Relaxed point defects in Sr2Al6O11 (Pnnm)

Each is one defect in a periodic cell, named by the atoms that it adds and removes. Nearby atoms may have rearranged, and its site needn't be the most stable one. Unless it was free, the lattice is the bulk crystal's, which may come from another functional.

One interstitial Cu atom (Al48CuO88Sr16, charge -1), loosely relaxed in r2SCAN:
153
Lattice="-4.8827 0 8.404 4.8827 0 8.404 0 21.9361 0" pbc="T T T"
O 0.728 20.787 1.347
O -0.725 0.978 1.367
Al 0.632 6.33 1.706
Al -0.583 15.649 1.721
O -0.108 4.782 2.059
O 0.114 17.192 2.209
O -0.118 7.62 2.613
Al 0.027 9.346 2.692
Al -0.045 12.602 2.697
O 0.008 14.344 2.693
O 1.588 0.871 2.839
Al 0.011 21.85 2.803
O -1.567 20.804 2.869
Sr 0.707 3.037 4.114
O -2.093 4.724 4.097
Sr -2.269 7.527 4.064
O -0.818 0.915 4.186
O -0.857 9.756 4.2
Al 2.44 10.96 4.199
O 0.841 12.193 4.198
Sr 2.257 14.33 4.209
O 2.128 17.422 4.204
Sr -0.574 18.84 4.216
O 0.844 20.859 4.223
Al -2.429 21.853 4.208
O 1.593 1.001 5.512
O -1.545 20.799 5.528
O 0.125 7.6 5.648
O -3.193 9.916 5.575
O 1.7 9.937 5.578
O -1.71 12.031 5.574
O 3.166 12.061 5.562
Al 0.007 21.9 5.598
Al 0.043 9.331 5.693
Al -0.044 12.587 5.704
O 0.014 14.328 5.729
Al -1.821 4.765 5.864
Al -3.029 17.215 5.925
Al 1.85 17.208 5.931
Al 3.057 4.744 6.019
O -0.068 4.749 6.146
O -2.551 6.362 6.24
O 0.112 17.178 6.192
O -2.588 3.243 6.252
O -2.331 15.675 6.407
O 2.559 15.678 6.425
O 2.322 6.213 6.625
Al 0.57 6.299 6.709
Al -0.594 15.643 6.677
Al -2.386 1.631 6.844
Al 2.504 1.563 6.876
O 2.528 3.306 6.863
O -2.42 18.528 6.879
O 2.43 18.527 6.891
Al -2.475 20.273 6.898
Al 2.393 20.264 6.899
O -0.727 1.041 7.022
Al -2.445 10.961 7.001
Al 2.436 10.988 7.001
O 0.741 20.852 7.043
O -0.869 9.895 7.065
O 4.019 9.973 7.067
O 0.856 12.029 7.078
O -4.009 12.055 7.074
Al -0.003 -0.001 8.402
O 1.628 1.191 8.403
O -3.247 1.306 8.402
Sr 4.883 3.283 8.402
Sr 0.454 3.46 8.401
Cu -2.239 4.522 8.408
O 0.22 6.608 8.403
O -4.407 6.755 8.405
Sr -1.942 7.906 8.404
Sr 3.074 7.945 8.406
O -3.288 10.009 8.403
O 1.618 10 8.403
Al -0.002 10.946 8.403
Al 4.881 11.003 8.403
O -1.599 11.943 8.403
O 3.27 11.993 8.403
Sr -3.002 13.997 8.402
Sr 1.843 14 8.402
O -0.326 15.42 8.402
O 4.594 15.431 8.402
Sr -0.181 18.53 8.403
Sr 4.706 18.523 8.402
O -1.596 20.692 8.402
O 3.281 20.663 8.402
Al 4.876 21.866 8.402
O -0.868 9.895 9.742
O 4.02 9.974 9.739
O 0.856 12.03 9.728
O -4.008 12.055 9.732
O -0.727 1.041 9.782
Al -2.445 10.961 9.805
Al 2.436 10.988 9.805
O 0.74 20.851 9.761
Al 2.504 1.562 9.93
O 2.526 3.305 9.949
O -2.419 18.528 9.927
O 2.428 18.526 9.91
Al -2.475 20.273 9.906
Al 2.393 20.263 9.904
Al -2.386 1.631 9.959
Al 0.571 6.299 10.098
Al -0.595 15.643 10.128
O 2.323 6.212 10.18
O -2.331 15.675 10.397
O 2.559 15.678 10.379
O -2.587 3.246 10.546
O -2.552 6.357 10.57
O 0.111 17.178 10.613
O -0.067 4.749 10.662
Al 3.057 4.744 10.79
Al -1.819 4.764 10.95
Al -3.03 17.214 10.88
Al 1.85 17.208 10.874
Al 0.043 9.33 11.114
Al -0.044 12.586 11.102
O 0.012 14.327 11.077
O 0.123 7.599 11.157
O -3.194 9.915 11.232
O 1.7 9.937 11.227
O -1.71 12.031 11.232
O 3.166 12.061 11.243
Al 0.006 21.899 11.205
O 1.592 0.998 11.292
O -1.546 20.8 11.275
O -0.817 0.915 12.617
O -0.857 9.755 12.607
Al 2.44 10.96 12.606
O 0.841 12.193 12.607
Sr 2.258 14.329 12.595
O 2.13 17.423 12.6
Sr -0.576 18.839 12.589
O 0.843 20.857 12.58
Al -2.429 21.855 12.596
Sr 0.709 3.036 12.693
O -2.092 4.717 12.713
Sr -2.269 7.531 12.745
O -1.567 20.805 13.934
O 1.589 0.868 13.965
Al 0.011 21.85 14
Al 0.028 9.347 14.115
Al -0.045 12.602 14.108
O 0.009 14.344 14.112
O -0.118 7.621 14.195
O 0.114 17.191 14.594
O -0.108 4.784 14.751
Al 0.633 6.332 15.103
Al -0.582 15.649 15.084
O -0.725 0.979 15.436
O 0.728 20.787 15.457

One interstitial Cu atom (Al48CuO88Sr16, atomic moments summing to 0.6 μB), loosely relaxed in r2SCAN:
153
Lattice="-4.8827 0 8.404 4.8827 0 8.404 0 21.9361 0" pbc="T T T"
O -0.733 1.014 1.368
O 0.739 20.835 1.364
Al 0.615 6.295 1.735
Al -0.577 15.653 1.725
O -0.114 4.745 2.126
O 0.121 17.196 2.214
O -0.093 7.62 2.615
Al 0.042 9.35 2.687
Al -0.038 12.598 2.696
O 0.019 14.337 2.683
Al 0.002 21.89 2.802
O 1.574 0.993 2.864
O -1.579 20.85 2.868
Sr 0.6 3.031 4.106
O -2.071 4.398 4.14
Sr -2.261 7.618 4.095
O -0.833 0.955 4.192
O -0.84 9.758 4.197
Al -2.439 10.972 4.201
O 0.847 12.185 4.2
Sr 2.257 14.34 4.208
O 2.138 17.455 4.203
Sr -0.57 18.864 4.211
O 0.835 20.917 4.208
Al -2.44 21.902 4.203
O 1.569 1.043 5.515
O -1.57 20.855 5.533
O -3.174 9.9 5.569
O 1.712 9.915 5.574
O -1.703 12.027 5.575
O 3.174 12.048 5.567
Al -0.003 21.921 5.599
O 0.065 7.598 5.677
Al 0.047 9.337 5.699
Al -0.038 12.588 5.706
O 0.026 14.326 5.736
Al -1.81 4.725 5.85
Al -3.021 17.223 5.923
Al 1.86 17.22 5.927
Al 3.044 4.681 5.967
O -0.069 4.731 6.145
O -2.572 6.286 6.189
O 0.12 17.188 6.187
O -2.321 15.682 6.403
O 2.566 15.686 6.417
O 2.334 6.2 6.47
O -2.538 3.341 6.681
Al 0.592 6.285 6.682
Al -0.584 15.65 6.675
Al -2.404 1.604 6.884
Al 2.487 1.57 6.882
O 2.517 3.318 6.923
O -2.415 18.542 6.876
O 2.442 18.543 6.887
Al -2.476 20.279 6.9
Al 2.394 20.278 6.9
O -0.736 1.06 7.031
Al -2.437 10.959 7.001
Al 2.444 10.98 7.003
O 0.737 20.866 7.033
O -0.865 9.89 7.071
O 4.022 9.949 7.073
O -4.006 12.031 7.071
O 0.863 12.013 7.075
O 1.61 1.188 8.403
O -3.286 1.251 8.402
Sr 4.801 3.272 8.403
Sr 0.428 3.442 8.402
Cu -2.283 4.429 8.402
O -4.417 6.61 8.403
O 0.34 6.572 8.402
Sr -1.891 7.9 8.402
Sr 3.077 7.942 8.403
O -3.278 9.986 8.403
O 1.622 9.984 8.403
Al 0.005 10.948 8.403
Al -4.878 10.989 8.403
O -1.598 11.937 8.403
O 3.276 11.977 8.403
Sr -3.005 13.998 8.403
Sr 1.851 14.002 8.403
O -0.313 15.437 8.403
O 4.596 15.442 8.403
Sr -0.185 18.517 8.403
Sr 4.688 18.512 8.402
O -1.594 20.705 8.403
O 3.286 20.686 8.403
Al -0.005 21.929 8.403
Al 4.881 21.886 8.403
O -0.865 9.89 9.734
O 4.023 9.949 9.733
O -4.006 12.031 9.735
O 0.863 12.013 9.731
O -0.736 1.061 9.774
Al -2.437 10.959 9.804
Al 2.444 10.98 9.803
O 0.738 20.866 9.773
Al -2.404 1.604 9.921
Al 2.487 1.57 9.924
O 2.517 3.318 9.883
O -2.416 18.542 9.929
O 2.441 18.542 9.917
Al -2.475 20.279 9.906
Al 2.394 20.278 9.905
O -2.537 3.341 10.123
Al 0.592 6.285 10.122
Al -0.584 15.65 10.131
O 2.334 6.2 10.334
O -2.321 15.682 10.403
O 2.566 15.686 10.388
O -2.572 6.285 10.617
O 0.119 17.188 10.619
O -0.068 4.731 10.66
Al 3.044 4.682 10.839
Al -3.022 17.223 10.882
Al 1.859 17.22 10.878
Al -1.809 4.724 10.956
O 0.065 7.598 11.127
Al 0.047 9.337 11.107
Al -0.038 12.587 11.1
O 0.024 14.326 11.071
O -3.174 9.9 11.236
O 1.712 9.915 11.232
O -1.703 12.026 11.231
O 3.174 12.048 11.239
Al -0.003 21.921 11.206
O 1.569 1.042 11.29
O -1.57 20.855 11.272
O -0.834 0.955 12.614
O -0.84 9.758 12.609
Al -2.439 10.972 12.605
O 0.848 12.184 12.606
Sr 2.256 14.34 12.597
O 2.139 17.455 12.601
Sr -0.571 18.864 12.594
O 0.835 20.917 12.597
Al -2.44 21.902 12.602
Sr 0.6 3.031 12.7
O -2.07 4.396 12.666
Sr -2.262 7.619 12.71
O 1.574 0.993 13.941
O -1.579 20.851 13.938
Al 0.002 21.89 14.003
Al 0.042 9.351 14.119
Al -0.038 12.598 14.109
O 0.02 14.337 14.123
O -0.094 7.62 14.192
O 0.121 17.196 14.591
O -0.114 4.746 14.68
Al 0.615 6.296 15.071
Al -0.576 15.653 15.081
O -0.733 1.014 15.438
O 0.739 20.835 15.441

One interstitial Cu atom (Al48CuO88Sr16, charge +2, atomic moments summing to 1 μB), loosely relaxed in r2SCAN:
153
Lattice="-4.8827 0 8.404 4.8827 0 8.404 0 21.9361 0" pbc="T T T"
O -0.753 1.082 1.37
O 0.738 20.913 1.38
Al 0.528 6.243 1.687
Al -0.574 15.67 1.741
O 0.131 17.21 2.221
O -0.134 4.722 2.258
Al 0.12 9.335 2.694
Al -0.016 12.596 2.706
O 0.035 14.331 2.664
Al -0.012 0.014 2.802
O 0.289 7.576 2.753
O 1.57 1.13 2.864
O -1.592 20.918 2.873
Al 2.433 0.019 4.2
O -0.853 1.018 4.2
Sr 0.558 3.009 4.188
O -2.202 4.521 4.244
Sr -2.28 7.704 4.248
O -0.798 9.712 4.188
Al -2.424 10.999 4.205
O 0.874 12.185 4.214
Sr 2.264 14.394 4.186
O 2.145 17.495 4.199
Sr -0.566 18.885 4.204
O 0.825 20.992 4.193
O 1.546 1.094 5.512
O -1.588 20.925 5.546
Al -0.012 0.013 5.604
O -3.109 9.919 5.576
O 1.729 9.854 5.574
O 3.214 11.995 5.588
O -1.676 12.055 5.566
Al 0.042 9.365 5.724
Al -0.011 12.624 5.714
O 0.025 14.358 5.717
Al -1.79 4.675 5.902
Al 3.004 4.724 5.894
O -0.17 7.615 5.883
Al 1.866 17.248 5.923
Al -3.008 17.251 5.942
O -0.072 4.728 6.147
O 0.127 17.22 6.191
O 2.327 6.294 6.332
O -2.305 15.715 6.438
O 2.575 15.707 6.393
Al 0.599 6.275 6.672
Al -0.561 15.673 6.688
Al -2.404 1.611 6.939
Al 2.461 1.605 6.875
O 2.468 3.376 6.872
O -2.567 5.984 6.854
O -2.425 18.587 6.888
O 2.463 18.577 6.874
Al -2.487 20.316 6.905
Al 2.395 20.308 6.902
O -0.729 1.105 7.047
O -2.364 3.411 6.996
Al -2.406 11.019 7.009
Al 2.477 10.963 7.005
O 0.738 20.908 7.031
O 4.044 9.837 7.082
O -0.823 9.993 7.083
O -4.002 11.997 7.076
O 0.917 12.047 7.072
O 1.609 1.245 8.409
O -3.333 1.281 8.409
Sr 4.665 3.249 8.408
Sr 0.35 3.367 8.41
Cu -2.503 4.743 8.408
O -4.815 6.421 8.409
O 0.381 6.374 8.411
Sr 2.94 7.966 8.411
Sr -1.677 8.089 8.41
O -3.22 9.986 8.412
O 1.611 10.001 8.412
Al -4.845 10.936 8.411
Al 0.033 11.053 8.412
O 3.319 11.905 8.412
O -1.588 12.014 8.412
Sr -3.039 14.044 8.41
Sr 1.926 14.038 8.409
O -0.257 15.454 8.412
O 4.558 15.453 8.411
Sr -0.21 18.505 8.411
Sr 4.665 18.493 8.41
O 3.284 20.725 8.41
O -1.603 20.755 8.409
Al -0.01 21.933 8.409
Al 4.851 21.911 8.409
O 4.044 9.838 9.74
O -0.823 9.993 9.739
O -4.003 11.998 9.747
O -0.729 1.105 9.771
O -2.359 3.411 9.821
Al -2.406 11.019 9.814
Al 2.477 10.964 9.818
O 0.916 12.049 9.751
O 0.738 20.907 9.786
Al -2.403 1.611 9.879
Al 2.461 1.605 9.943
O 2.468 3.376 9.946
O -2.426 18.587 9.93
O 2.458 18.575 9.942
Al -2.487 20.316 9.913
Al 2.395 20.306 9.917
O -2.566 5.984 9.961
Al -0.562 15.673 10.135
Al 0.6 6.274 10.15
O -2.306 15.715 10.384
O 2.572 15.706 10.427
O 2.328 6.293 10.489
O 0.125 17.22 10.633
O -0.071 4.728 10.676
Al -1.789 4.675 10.916
Al 3.006 4.723 10.925
O -0.168 7.615 10.939
Al 1.865 17.247 10.898
Al -3.01 17.252 10.878
Al 0.042 9.364 11.098
Al -0.011 12.625 11.109
O 0.021 14.359 11.109
Al -0.011 0.013 11.213
O -3.109 9.919 11.247
O 1.728 9.854 11.249
O 3.214 11.994 11.235
O 1.546 1.093 11.306
O -1.676 12.055 11.257
O -1.589 20.925 11.273
Al 2.433 0.017 12.618
O -0.853 1.019 12.617
Sr 0.561 3.009 12.632
O -2.206 4.525 12.574
Sr -2.278 7.704 12.574
O -0.798 9.714 12.634
Al -2.423 10.999 12.618
O 0.874 12.184 12.609
Sr 2.264 14.395 12.637
O 2.149 17.491 12.621
Sr -0.567 18.885 12.619
O 0.825 20.992 12.625
O -1.592 20.919 13.945
Al -0.012 0.014 14.016
O 1.57 1.128 13.954
O 0.287 7.577 14.067
Al 0.12 9.336 14.128
Al -0.016 12.595 14.117
O 0.039 14.33 14.161
O -0.137 4.723 14.559
O 0.133 17.209 14.6
Al 0.527 6.243 15.132
Al -0.573 15.67 15.081
O -0.753 1.082 15.448
O 0.738 20.912 15.438

One interstitial Na atom (Al48NaO88Sr16, charge -1), loosely relaxed in r2SCAN:
153
Lattice="-4.8827 0 8.404 4.8827 0 8.404 0 21.9361 0" pbc="T T T"
O -0.757 1.01 1.371
O 0.723 20.831 1.365
Al -0.576 15.689 1.729
Al 0.573 6.234 1.771
O -0.177 4.697 2.193
O 0.122 17.226 2.221
O -0.047 7.64 2.59
Al 0.091 9.378 2.685
Al -0.009 12.643 2.703
O 0.025 14.384 2.694
Al -0.012 21.896 2.796
O 1.567 1.016 2.852
O -1.589 20.841 2.871
Sr 0.485 3.009 4.14
O -2.149 4.168 4.118
O -0.846 0.93 4.195
Sr -2.167 7.596 4.184
O -0.79 9.781 4.206
Al -2.397 10.999 4.201
O 0.883 12.234 4.201
Sr 2.301 14.368 4.202
O 2.147 17.463 4.2
Sr -0.576 18.878 4.2
O 0.828 20.913 4.194
Al 2.428 21.907 4.196
O 1.555 1.012 5.525
O -1.585 20.841 5.526
O -3.133 9.97 5.585
O 1.745 9.953 5.577
O -1.673 12.104 5.556
O 3.212 12.083 5.562
Al -0.017 21.903 5.601
Al 0.083 9.371 5.731
Al -0.003 12.645 5.701
O 0.038 14.386 5.714
Al -1.844 4.59 5.773
O -0.106 7.644 5.876
Al -3.021 17.244 5.923
Al 1.859 17.241 5.922
Al 2.961 4.635 5.967
O -0.111 4.67 6.063
O 0.12 17.227 6.176
O -2.58 6.118 6.274
O 2.255 6.192 6.417
O -2.312 15.712 6.415
O 2.569 15.712 6.415
Al 0.508 6.221 6.686
Al -0.572 15.689 6.674
Al -2.413 1.628 6.91
Al 2.458 1.57 6.895
O -2.423 3.373 6.905
O 2.459 18.544 6.89
O -2.423 18.55 6.889
Al -2.489 20.288 6.899
Al 2.389 20.28 6.901
O -0.757 1.02 7.031
O 2.451 3.304 6.974
Al 2.491 11.032 7.001
Al -2.395 11.069 6.997
O 0.716 20.824 7.029
O 4.078 10.009 7.069
O -0.807 10.051 7.069
O -3.969 12.115 7.072
O 0.926 12.113 7.07
O 1.579 1.135 8.403
O -3.318 1.21 8.403
Sr 4.829 3.322 8.402
Sr 0.288 3.363 8.401
Na -2.268 5.14 8.403
O -0.028 6.109 8.403
O -4.422 6.35 8.402
Sr 3.164 7.997 8.403
Sr -1.701 8.139 8.412
O -3.212 10.096 8.403
O 1.664 10.072 8.403
Al -4.833 11.056 8.403
Al 0.059 11.08 8.403
O 3.328 12.041 8.402
O -1.555 12.075 8.402
Sr -2.996 14.073 8.401
Sr 1.894 14.059 8.401
O -0.287 15.504 8.403
O 4.59 15.499 8.403
Sr -0.192 18.539 8.403
Sr 4.695 18.54 8.402
O -1.607 20.695 8.402
O 3.276 20.686 8.403
Al -0.02 21.903 8.403
Al 4.874 21.903 8.403
O 4.078 10.011 9.736
O -0.807 10.057 9.738
O -3.969 12.117 9.733
O 0.926 12.114 9.735
O -0.756 1.02 9.775
O 2.448 3.304 9.832
Al 2.491 11.033 9.805
Al -2.396 11.073 9.809
O 0.716 20.825 9.776
Al -2.413 1.627 9.896
Al 2.458 1.57 9.91
O -2.428 3.372 9.904
O 2.457 18.544 9.913
O -2.424 18.55 9.914
Al -2.489 20.288 9.905
Al 2.388 20.28 9.904
Al 0.507 6.221 10.12
Al -0.573 15.689 10.132
O 2.252 6.193 10.394
O -2.314 15.712 10.389
O 2.567 15.711 10.389
O -2.583 6.118 10.532
O 0.119 17.227 10.629
O -0.113 4.669 10.74
Al 2.959 4.635 10.84
O -0.118 7.648 10.916
Al -3.022 17.244 10.881
Al 1.858 17.242 10.882
Al -1.846 4.591 11.032
Al 0.083 9.372 11.074
Al -0.003 12.646 11.104
O 0.036 14.386 11.093
O -3.133 9.971 11.22
O 1.745 9.952 11.229
O 3.212 12.083 11.243
Al -0.016 21.903 11.205
O 1.555 1.012 11.28
O -1.674 12.106 11.25
O -1.585 20.841 11.279
O -0.846 0.93 12.61
Sr -2.172 7.597 12.625
O -0.79 9.78 12.6
Al -2.398 11 12.605
O 0.883 12.233 12.604
Sr 2.301 14.367 12.603
O 2.147 17.464 12.604
Sr -0.576 18.879 12.606
O 0.828 20.913 12.612
Al 2.428 21.907 12.609
Sr 0.486 3.011 12.666
O -2.151 4.169 12.687
O -1.589 20.842 13.935
O 1.567 1.017 13.954
Al -0.011 21.896 14.01
Al 0.092 9.377 14.12
Al -0.008 12.643 14.102
O 0.028 14.384 14.114
O -0.044 7.638 14.21
O -0.175 4.697 14.614
O 0.123 17.226 14.583
Al 0.575 6.235 15.033
Al -0.575 15.689 15.076
O -0.757 1.01 15.434
O 0.723 20.831 15.44

One interstitial Na atom (Al48NaO88Sr16, atomic moments summing to 0.3 μB), relaxed in r2SCAN:
153
Lattice="-4.8827 0 8.404 4.8827 0 8.404 0 21.9361 0" pbc="T T T"
O -0.747 1.031 1.368
O 0.729 20.85 1.367
Al -0.577 15.679 1.727
Al 0.587 6.253 1.763
O -0.165 4.718 2.167
O 0.125 17.216 2.211
O -0.02 7.624 2.637
Al 0.082 9.368 2.692
Al -0.016 12.632 2.704
O 0.018 14.369 2.695
Al -0.008 21.909 2.797
O 1.569 1.04 2.855
O -1.589 20.865 2.867
Sr 0.514 3.009 4.144
O -2.164 4.288 4.109
O -0.846 0.956 4.195
Sr -2.198 7.604 4.173
O -0.802 9.768 4.205
Al -2.409 10.992 4.2
O 0.876 12.209 4.201
Sr 2.286 14.381 4.199
O 2.148 17.451 4.198
Sr -0.58 18.882 4.201
O 0.829 20.933 4.195
Al 2.431 21.919 4.196
O 1.557 1.038 5.522
O -1.584 20.865 5.53
O -3.137 9.939 5.58
O 1.739 9.922 5.572
O -1.678 12.076 5.561
O 3.207 12.055 5.568
Al -0.013 21.918 5.6
Al 0.071 9.363 5.724
Al -0.009 12.632 5.702
O 0.032 14.368 5.717
Al -1.839 4.617 5.777
O -0.074 7.63 5.832
Al -3.019 17.239 5.928
Al 1.861 17.237 5.923
Al 2.974 4.664 5.991
O -0.108 4.684 6.074
O 0.122 17.217 6.184
O -2.558 6.142 6.314
O -2.312 15.703 6.42
O 2.567 15.703 6.416
O 2.268 6.214 6.464
Al 0.516 6.228 6.682
Al -0.571 15.678 6.677
Al -2.405 1.635 6.907
Al 2.466 1.577 6.893
O -2.42 3.387 6.888
O 2.462 18.55 6.88
O -2.419 18.557 6.88
Al -2.486 20.293 6.899
Al 2.391 20.284 6.899
O -0.745 1.048 7.033
O 2.457 3.318 6.965
Al -2.407 11.046 6.998
Al 2.48 11.004 7
O 0.723 20.847 7.028
O -0.824 10.007 7.071
O 4.065 9.966 7.071
O -3.984 12.081 7.068
O 0.911 12.072 7.068
O -3.308 1.23 8.403
O 1.588 1.155 8.402
Sr 0.297 3.342 8.402
Sr 4.84 3.285 8.403
Na -2.251 5.129 8.403
O 0.017 6.191 8.402
O -4.392 6.449 8.402
Sr 3.135 7.982 8.405
Sr -1.763 8.12 8.411
O 1.646 10.026 8.403
O -3.231 10.062 8.403
Al -4.845 11.03 8.403
Al 0.044 11.047 8.403
O -1.568 12.037 8.402
O 3.312 11.999 8.402
Sr -2.999 14.069 8.402
Sr 1.896 14.053 8.402
O -0.286 15.465 8.403
O 4.584 15.457 8.403
Sr -0.197 18.536 8.403
Sr 4.688 18.538 8.402
O -1.605 20.712 8.402
O 3.278 20.699 8.402
Al -0.016 21.91 8.403
Al 4.876 21.904 8.403
O -0.824 10.011 9.736
O 4.064 9.968 9.734
O -3.984 12.083 9.737
O 0.911 12.073 9.738
O -0.745 1.048 9.772
O 2.455 3.318 9.841
Al -2.408 11.048 9.808
Al 2.479 11.005 9.805
O 0.723 20.847 9.778
Al -2.406 1.635 9.898
Al 2.465 1.577 9.912
O -2.423 3.387 9.92
O 2.461 18.55 9.924
O -2.42 18.557 9.923
Al -2.486 20.293 9.906
Al 2.39 20.284 9.905
Al 0.514 6.228 10.122
Al -0.572 15.679 10.129
O 2.265 6.213 10.345
O -2.313 15.703 10.385
O 2.566 15.703 10.388
O -2.561 6.142 10.493
O 0.122 17.218 10.622
O -0.111 4.684 10.731
Al 2.973 4.663 10.816
Al -3.019 17.239 10.877
Al 1.86 17.237 10.882
Al -1.841 4.617 11.03
O -0.082 7.632 10.963
Al 0.07 9.364 11.082
Al -0.01 12.632 11.104
O 0.03 14.368 11.09
O -3.137 9.94 11.225
O 1.739 9.922 11.234
O -1.679 12.077 11.245
O 3.207 12.054 11.238
Al -0.013 21.918 11.205
O 1.557 1.038 11.283
O -1.584 20.865 11.275
O -0.846 0.956 12.61
Sr -2.199 7.605 12.635
O -0.802 9.767 12.601
Al -2.409 10.993 12.605
O 0.876 12.209 12.604
Sr 2.286 14.382 12.606
O 2.149 17.451 12.606
Sr -0.581 18.882 12.604
O 0.829 20.933 12.61
Al 2.431 21.919 12.609
Sr 0.514 3.008 12.659
O -2.165 4.291 12.698
O -1.589 20.865 13.938
O 1.569 1.04 13.951
Al -0.008 21.909 14.008
Al 0.083 9.367 14.113
Al -0.016 12.632 14.101
O 0.02 14.368 14.113
O -0.017 7.623 14.164
O -0.163 4.717 14.639
O 0.125 17.216 14.594
Al 0.589 6.252 15.042
Al -0.576 15.679 15.079
O -0.747 1.03 15.437
O 0.729 20.85 15.438
